Relaxed structures: Fm-3m SrS(100) on P21/c As2Se3(010)

9 cells of SrS(100) on 3 of As2Se3(010), with [011] along [001]; the film is strained by +0.4% and −4.5% in the plane and +0.8% along its normal. The learned potential PET-MAD placed the film on the substrate, for up to three pairs of terminations. DFT then relaxed up to 6 Å on each side of the interface, with the rest of the substrate held and the rest of the film rigid, and the same atoms of each slab alone.

The strained slab of Fm-3m SrS(100) alone (54 S and 54 Sr atoms), relaxed in r2SCAN+rVV10:
108
Lattice="4.197 12.1222 0 -12.9189 0 0 0 0 28.8" pbc="T T F"
S -1.238 0.461 6.84
S -5.079 1.808 6.836
S -8.918 3.154 6.835
S 0.16 4.503 6.835
S -3.679 5.85 6.834
S -7.521 7.197 6.836
S 1.56 8.543 6.835
S -2.281 9.89 6.838
S -6.119 11.236 6.835
Sr -7.698 0.461 6.882
Sr -11.537 1.808 6.882
Sr -2.458 3.155 6.881
Sr -6.3 4.502 6.882
Sr -10.14 5.849 6.881
Sr -1.059 7.196 6.881
Sr -4.901 8.541 6.883
Sr -8.74 9.89 6.882
Sr 0.338 11.237 6.883
Sr -1.242 0.464 9.843
Sr -5.081 1.808 9.844
Sr -8.922 3.157 9.845
Sr 0.155 4.501 9.843
Sr -3.683 5.852 9.843
Sr -7.524 7.197 9.845
Sr 1.557 8.543 9.844
Sr -2.284 9.891 9.845
Sr -6.124 11.238 9.845
S -7.701 0.463 9.863
S -11.542 1.81 9.862
S -2.462 3.157 9.862
S -6.304 4.504 9.863
S -10.144 5.85 9.863
S -1.063 7.198 9.862
S -4.904 8.546 9.863
S -8.744 9.892 9.863
S 0.335 11.238 9.863
Sr -7.702 0.461 12.884
S -1.243 0.461 12.884
Sr -11.543 1.808 12.884
S -5.083 1.808 12.884
S -8.923 3.155 12.884
Sr -2.464 3.155 12.884
Sr -6.304 4.502 12.884
S 0.156 4.502 12.884
Sr -10.144 5.849 12.884
S -3.684 5.849 12.884
S -7.524 7.196 12.884
Sr -1.065 7.196 12.884
Sr -4.905 8.543 12.884
S 1.555 8.543 12.884
Sr -8.745 9.889 12.884
S -2.285 9.889 12.884
S -6.125 11.236 12.884
Sr 0.334 11.236 12.884
S -7.702 0.461 15.921
Sr -1.243 0.461 15.921
S -11.543 1.808 15.921
Sr -5.083 1.808 15.921
Sr -8.923 3.155 15.921
S -2.464 3.155 15.921
S -6.304 4.502 15.921
Sr 0.156 4.502 15.921
S -10.144 5.849 15.921
Sr -3.684 5.849 15.921
Sr -7.524 7.196 15.921
S -1.065 7.196 15.921
S -4.905 8.543 15.921
Sr 1.555 8.543 15.921
S -8.745 9.889 15.921
Sr -2.285 9.889 15.921
Sr -6.125 11.236 15.921
S 0.334 11.236 15.921
S -1.239 0.465 18.941
S -5.079 1.812 18.941
S -8.919 3.159 18.941
S 0.16 4.506 18.941
S -3.68 5.853 18.941
S -7.52 7.2 18.941
S 1.559 8.547 18.941
S -2.281 9.894 18.941
S -6.121 11.241 18.941
Sr -7.699 0.464 18.959
Sr -11.539 1.811 18.959
Sr -2.46 3.158 18.959
Sr -6.3 4.505 18.959
Sr -10.14 5.852 18.959
Sr -1.061 7.199 18.959
Sr -4.901 8.546 18.959
Sr -8.741 9.892 18.959
Sr 0.338 11.239 18.959
Sr -1.238 0.462 21.922
Sr -5.078 1.809 21.922
Sr -8.918 3.156 21.922
Sr 0.161 4.503 21.922
Sr -3.679 5.85 21.922
Sr -7.519 7.197 21.922
Sr 1.56 8.544 21.922
Sr -2.28 9.891 21.922
Sr -6.12 11.238 21.922
S -7.697 0.463 21.966
S -11.537 1.81 21.966
S -2.458 3.157 21.966
S -6.298 4.504 21.966
S -10.138 5.851 21.966
S -1.059 7.197 21.966
S -4.899 8.544 21.966
S -8.739 9.891 21.966
S 0.34 11.238 21.966
